Relaxed structures from a DFT study of the aqueous cleavage of the Ge-O bond of Ge(OH)2F-OSiH3 (a cluster model of SiGe's oxide) by water; 3 further explicit waters

They can include metastable forms and fragments. Learned potentials proposed many of the starting structures.

The reactants' complex (1 F, 1 Ge, 13 H, 7 O and 1 Si atoms, singlet), relaxed in B3LYP-D4 in a continuum of water:
23
pbc="F F F"
O -0.721 -2.205 -0.838
Ge -1.532 -0.682 -0.552
O -0.833 0.747 -1.304
F -3.138 -0.918 -1.236
O -1.816 -0.4 1.152
Si -2.131 0.803 2.243
O 1.24 0.082 -2.805
O 1.921 -0.132 1.434
O 1.908 -1.66 -0.783
O 0.911 2.161 0.351
H 0.272 -2.101 -0.82
H -0.103 0.51 -1.956
H -2.32 2.098 1.546
H -3.363 0.446 2.984
H -0.99 0.9 3.182
H 1.603 -0.59 -2.18
H 1.023 -0.411 -3.612
H 1.277 -0.484 2.067
H 1.537 0.728 1.127
H 1.989 -1.133 0.059
H 2.598 -2.34 -0.754
H 0.208 1.775 -0.22
H 0.461 2.807 0.916

The products' complex (1 F, 1 Ge, 13 H, 7 O and 1 Si atoms, singlet), relaxed in B3LYP-D4 in a continuum of water:
23
pbc="F F F"
O -2.257 0.935 -1.356
Ge -2.222 -0.664 -0.621
O -2.362 -0.686 1.135
F -3.749 -1.375 -1.134
O 0.133 -0.372 2.089
Si 1.328 -1.514 1.989
O 0.252 1.942 -1.256
O -0.972 -1.75 -1.221
O 1.317 -0.466 -1.992
O 0.677 2.124 1.44
H -1.364 1.373 -1.338
H -1.462 -0.594 1.552
H 2.241 -1.431 3.157
H 2.13 -1.337 0.752
H 0.656 -2.832 1.975
H 0.744 1.149 -1.581
H 0.503 2.674 -1.84
H -0.153 -1.283 -1.527
H 0.349 0.587 1.88
H 2.072 -0.768 -1.461
H 1.586 -0.593 -2.917
H 0.527 2.145 0.463
H 0.024 2.737 1.812

An intermediate (1 F, 1 Ge, 13 H, 7 O and 1 Si atoms, singlet), relaxed in B3LYP-D4 in a continuum of water:
23
pbc="F F F"
O -1.259 1.094 1.102
Ge 0.545 1.08 0.927
O 1.597 0.783 2.357
F 0.564 2.927 1.287
O 0.514 -0.767 0.558
Si 1.139 -2.024 1.43
O 0.359 0.372 -3.009
O -2.927 -0.067 -0.679
O -0.862 -1.308 -1.525
O 1.284 1.413 -0.692
H -1.551 1.995 1.317
H 1.796 1.62 2.806
H 0.747 -3.263 0.711
H 2.619 -1.966 1.503
H 0.583 -2.075 2.804
H -0.421 -0.7 -2.228
H 1.089 -0.006 -3.524
H -2.4 0.381 0.035
H -3.574 -0.625 -0.22
H -0.289 -1.155 -0.683
H -1.764 -0.88 -1.278
H 1.434 2.369 -0.781
H 0.779 0.8 -2.217

An intermediate (1 F, 1 Ge, 13 H, 7 O and 1 Si atoms, singlet), relaxed in B3LYP-D4 in a continuum of water:
23
pbc="F F F"
O -0.969 -0.471 -1.218
Ge -1.109 0.28 0.415
O 0.437 1.422 -0.011
F -2.575 -0.771 0.845
O -0.119 -0.416 1.724
Si -0.37 -1.723 2.702
O 1.367 -1.942 -1.453
O 2.675 0.119 -0.275
O -2.019 1.8 0.652
O 0.166 2.867 -2.199
H -1.71 -1.084 -1.36
H 0.328 1.981 -0.841
H 0.885 -1.914 3.469
H -1.486 -1.49 3.651
H -0.647 -2.948 1.912
H 0.507 -1.459 -1.452
H 1.587 -2.072 -2.388
H 2.319 -0.705 -0.7
H 3.037 -0.165 0.579
H -2.942 1.599 0.875
H 1.323 0.932 -0.085
H -0.242 3.73 -2.023
H -0.443 2.429 -2.816

An intermediate (1 F, 1 Ge, 13 H, 7 O and 1 Si atoms, singlet), relaxed in B3LYP-D4 in a continuum of water:
23
pbc="F F F"
O 2.676 -0.326 -1.007
Ge 1.175 0.652 -0.984
O 1.008 2.02 0.18
F 1.762 1.76 -2.331
O 0.677 -0.564 0.546
Si 1.594 -1.789 1.249
O -0.251 0.179 -1.931
O -2.362 -1.427 -0.987
O -1.518 2.445 1.208
O -1.638 -0.244 1.37
H 3.298 0.01 -1.672
H 1.292 2.844 -0.249
H 2.845 -1.236 1.804
H 0.743 -2.318 2.341
H 1.87 -2.857 0.267
H -0.877 -0.435 -1.49
H -2.115 -0.621 0.595
H -3.159 -1.256 -1.513
H -2.267 -2.393 -0.979
H -0.617 2.374 0.809
H -2.067 2.856 0.522
H -1.756 0.742 1.32
H -0.312 -0.416 0.933
